Relaxed surfaces of InIr3B (Pm-3m)

Miller indices refer to the conventional cell with roughly a = 4.1 Å. A slab's termination, or an adsorbate's site, needn't be the most stable one. Unless it was free, the lattice is the bulk crystal's, which may come from another functional.

A (100) slab (4 B, 4 In and 12 Ir atoms), relaxed in r2SCAN with the first 10 atoms held:
20
Lattice="4.14 0 0 0 4.14 0 0 0 28.8298" pbc="T T F"
Ir 2.07 0 11.31
Ir 0 2.07 11.31
B 2.07 2.07 11.31
In 0 0 13.38
Ir 2.07 2.07 13.38
Ir 2.07 0 15.45
Ir 0 2.07 15.45
B 2.07 2.07 15.45
In 0 0 17.52
Ir 2.07 2.07 17.52
B 2.07 2.07 6.934
Ir 2.07 0 7.358
Ir 0 2.07 7.358
In 0 0 9.223
Ir 2.07 2.07 9.268
Ir 2.07 0 19.525
Ir 0 2.07 19.525
B 2.07 2.07 19.639
Ir 2.07 2.07 21.573
In 0 0 21.693

A (111) slab (12 B, 12 In and 36 Ir atoms), relaxed in r2SCAN:
60
Lattice="5.8548 0 0 0 10.1408 0 0 0 28.6812" pbc="T T F"
B 0 10.126 7.236
In 0 3.479 8.171
In 2.927 8.348 8.278
Ir 1.343 0.789 8.513
Ir 4.512 0.789 8.513
Ir 2.927 3.572 8.524
Ir 0 8.567 8.523
Ir 1.61 5.83 8.55
Ir 4.245 5.83 8.55
B 2.927 1.762 9.371
B 0 6.696 9.381
Ir 2.927 0.024 10.711
Ir 1.481 2.553 10.743
Ir 4.374 2.553 10.743
Ir 0 5.073 10.782
Ir 1.451 7.574 10.767
Ir 4.404 7.574 10.767
In 2.927 5.067 10.889
In 0 10.136 10.852
B 0 3.365 11.912
B 2.927 8.469 11.881
Ir 0 1.69 13.144
In 2.927 1.685 13.099
In 0 6.759 13.132
Ir 1.478 9.297 13.148
Ir 4.376 9.297 13.148
Ir 1.453 4.201 13.168
Ir 4.401 4.201 13.168
Ir 2.927 6.782 13.154
B 2.927 5.08 14.338
B 0 10.131 14.343
Ir 1.474 0.869 15.513
Ir 4.381 0.869 15.513
Ir 2.927 3.381 15.538
Ir 1.449 5.914 15.533
Ir 4.406 5.914 15.533
Ir 0 8.429 15.528
In 2.927 8.453 15.549
In 0 3.385 15.582
B 2.927 1.705 16.769
B 0 6.742 16.8
In 0 0.003 17.792
In 2.927 5.075 17.829
Ir 1.447 2.517 17.938
Ir 4.408 2.517 17.938
Ir 1.476 7.638 17.915
Ir 4.378 7.638 17.915
Ir 2.927 10.138 17.899
Ir 0 5.047 17.97
B 0 3.309 19.31
B 2.927 8.515 19.3
Ir 1.318 9.381 20.131
Ir 4.537 9.381 20.131
Ir 0 1.499 20.157
Ir 1.584 4.282 20.168
Ir 4.271 4.282 20.168
Ir 2.927 6.644 20.158
In 0 6.863 20.403
In 2.927 1.592 20.511
B 2.927 5.085 21.446

A (310) slab (16 B, 16 In and 48 Ir atoms), relaxed in r2SCAN:
80
Lattice="8.2799 0 0 0 13.0917 0 0 0 24.8133" pbc="T T F"
B 6.21 2.481 7.543
Ir 2.07 10.201 7.526
In 4.401 8.966 7.734
In 8.019 8.966 7.734
Ir 6.21 4.523 7.839
B 2.07 2.637 7.905
Ir 4.156 2.605 8.217
Ir 8.264 2.605 8.217
B 2.07 12.039 8.194
Ir 6.21 7.069 8.403
Ir 2.07 7.577 8.533
Ir 6.21 0.729 8.625
Ir 2.07 0.811 8.817
In 0.27 5.459 8.849
In 3.87 5.459 8.849
B 6.21 11.765 8.763
Ir 0.037 11.747 9.104
Ir 4.103 11.747 9.104
Ir 6.21 9.868 9.673
Ir 2.07 3.644 9.76
Ir 6.21 3.242 9.983
Ir 2.07 9.971 9.997
B 6.21 7.817 10.245
In 4.206 1.229 10.533
In 8.214 1.229 10.533
B 2.07 7.985 10.465
Ir 4.159 7.875 10.573
Ir 8.261 7.875 10.573
Ir 6.21 12.328 11.012
Ir 6.21 5.864 11.07
Ir 2.07 12.406 11.067
Ir 2.07 6.03 11.212
In 4.169 10.492 11.712
In 8.251 10.492 11.712
Ir 0.014 3.974 11.792
B 2.07 4.012 11.819
Ir 4.126 3.974 11.792
B 6.21 3.947 11.857
Ir 2.07 1.979 12.288
Ir 6.21 8.439 12.334
Ir 6.21 1.949 12.525
Ir 2.07 8.58 12.479
Ir 4.154 13.045 13.021
B 6.21 13.008 12.994
Ir 8.266 13.045 13.021
B 2.07 13.072 12.956
In 0.029 6.527 13.101
In 4.111 6.527 13.101
Ir 6.21 10.99 13.602
Ir 6.21 4.613 13.746
Ir 2.07 11.156 13.744
Ir 2.07 4.691 13.802
Ir 0.019 9.144 14.241
Ir 4.121 9.144 14.241
In 0.066 2.699 14.28
In 4.074 2.699 14.28
B 6.21 9.034 14.349
B 2.07 9.202 14.568
Ir 2.07 0.686 14.831
Ir 6.21 7.048 14.816
Ir 6.21 0.283 15.054
Ir 2.07 7.152 15.141
Ir 4.177 5.272 15.709
Ir 8.243 5.272 15.709
Ir 6.21 3.117 15.996
In 4.41 11.56 15.965
In 8.01 11.56 15.965
B 2.07 5.254 16.05
Ir 2.07 3.199 16.188
Ir 6.21 9.443 16.281
Ir 2.07 9.95 16.41
Ir 0.016 1.323 16.596
Ir 4.124 1.323 16.596
B 6.21 4.981 16.619
B 6.21 1.29 16.908
Ir 2.07 12.497 16.974
In 0.261 8.054 17.079
In 3.879 8.054 17.079
B 2.07 1.447 17.27
Ir 6.21 6.819 17.287

A (110) slab (10 B, 10 In and 30 Ir atoms), relaxed in r2SCAN:
50
Lattice="5.8548 0 0 0 8.2799 0 0 0 28.9769" pbc="T T F"
Ir 1.263 6.21 7.532
Ir 4.591 6.21 7.532
B 2.927 2.07 8.316
In 0 0.142 8.607
In 0 3.998 8.607
B 2.927 6.21 8.587
Ir 2.927 0.079 8.738
Ir 2.927 4.06 8.738
Ir 1.51 2.07 10.018
Ir 4.345 2.07 10.018
Ir 1.48 6.21 10.194
Ir 4.374 6.21 10.194
B 0 2.07 11.44
Ir 0 0.024 11.564
In 2.927 0.016 11.569
Ir 0 4.116 11.564
In 2.927 4.124 11.569
B 0 6.21 11.589
Ir 1.432 2.07 13.021
Ir 4.423 2.07 13.021
Ir 1.467 6.21 13.049
Ir 4.388 6.21 13.049
B 2.927 2.07 14.441
In 0 0 14.488
Ir 2.927 0 14.488
In 0 4.14 14.488
Ir 2.927 4.14 14.488
B 2.927 6.21 14.536
Ir 1.467 2.07 15.928
Ir 4.388 2.07 15.928
Ir 1.432 6.21 15.956
Ir 4.423 6.21 15.956
B 0 2.07 17.388
Ir 0 4.164 17.413
In 2.927 4.156 17.408
Ir 0 8.256 17.413
In 2.927 8.264 17.408
B 0 6.21 17.537
Ir 1.48 2.07 18.783
Ir 4.374 2.07 18.783
Ir 1.51 6.21 18.959
Ir 4.345 6.21 18.959
Ir 2.927 4.219 20.239
Ir 2.927 8.2 20.239
B 2.927 2.07 20.39
In 0 4.282 20.37
In 0 8.138 20.37
B 2.927 6.21 20.661
Ir 1.263 2.07 21.445
Ir 4.591 2.07 21.445

A (100) slab (16 B, 16 In and 48 Ir atoms), relaxed in r2SCAN:
80
Lattice="4.14 0 0 0 16.5598 0 0 0 30.8998" pbc="T T F"
In 0 12.755 6.873
Ir 2.07 11.154 7.189
Ir 2.07 14.478 7.352
In 0 16.409 7.423
B 2.07 2.14 8.899
B 2.07 6.119 8.886
B 2.07 10.124 8.869
Ir 0 2 9.321
Ir 0 10.411 9.286
B 2.07 14.488 9.299
Ir 2.07 0.06 9.353
Ir 2.07 4.125 9.415
Ir 0 6.145 9.407
Ir 2.07 8.12 9.383
Ir 2.07 12.41 9.43
Ir 0 14.461 9.473
In 0 8.303 11.237
Ir 2.07 2.017 11.306
In 0 4.083 11.29
Ir 2.07 6.187 11.309
Ir 2.07 10.345 11.258
In 0 0.003 11.371
In 0 12.358 11.362
Ir 2.07 14.444 11.412
B 2.07 6.191 13.314
B 2.07 10.328 13.306
Ir 0 2.059 13.42
B 2.07 2.054 13.352
Ir 2.07 4.12 13.372
Ir 0 6.195 13.352
Ir 2.07 8.261 13.355
Ir 0 10.313 13.376
Ir 2.07 12.397 13.429
Ir 0 14.474 13.432
B 2.07 14.477 13.453
Ir 2.07 16.551 13.455
In 0 4.123 15.433
Ir 2.07 6.194 15.394
In 0 8.267 15.413
Ir 2.07 10.352 15.427
Ir 2.07 2.072 15.473
In 0 12.403 15.467
Ir 2.07 14.474 15.506
In 0 16.547 15.487
B 2.07 6.197 17.447
Ir 2.07 8.271 17.445
Ir 0 2.033 17.524
Ir 2.07 4.117 17.471
Ir 0 6.194 17.468
Ir 0 10.339 17.48
B 2.07 10.334 17.548
Ir 2.07 12.4 17.528
Ir 0 14.475 17.548
Ir 2.07 16.541 17.544
B 2.07 2.048 17.594
B 2.07 14.47 17.586
In 0 4.078 19.537
Ir 2.07 6.165 19.487
In 0 8.283 19.529
Ir 2.07 2.065 19.641
Ir 2.07 10.297 19.594
In 0 12.363 19.61
Ir 2.07 14.467 19.591
In 0 0.023 19.663
Ir 0 6.181 21.426
Ir 2.07 4.13 21.47
Ir 2.07 8.34 21.547
Ir 2.07 12.405 21.485
Ir 0 14.425 21.493
Ir 2.07 16.4 21.517
Ir 0 2.131 21.613
B 2.07 6.208 21.601
Ir 0 10.28 21.578
B 2.07 1.844 22.031
B 2.07 10.42 22.001
B 2.07 14.399 22.014
Ir 2.07 6.198 23.548
In 0 8.129 23.477
Ir 2.07 2.874 23.71
In 0 4.475 24.027
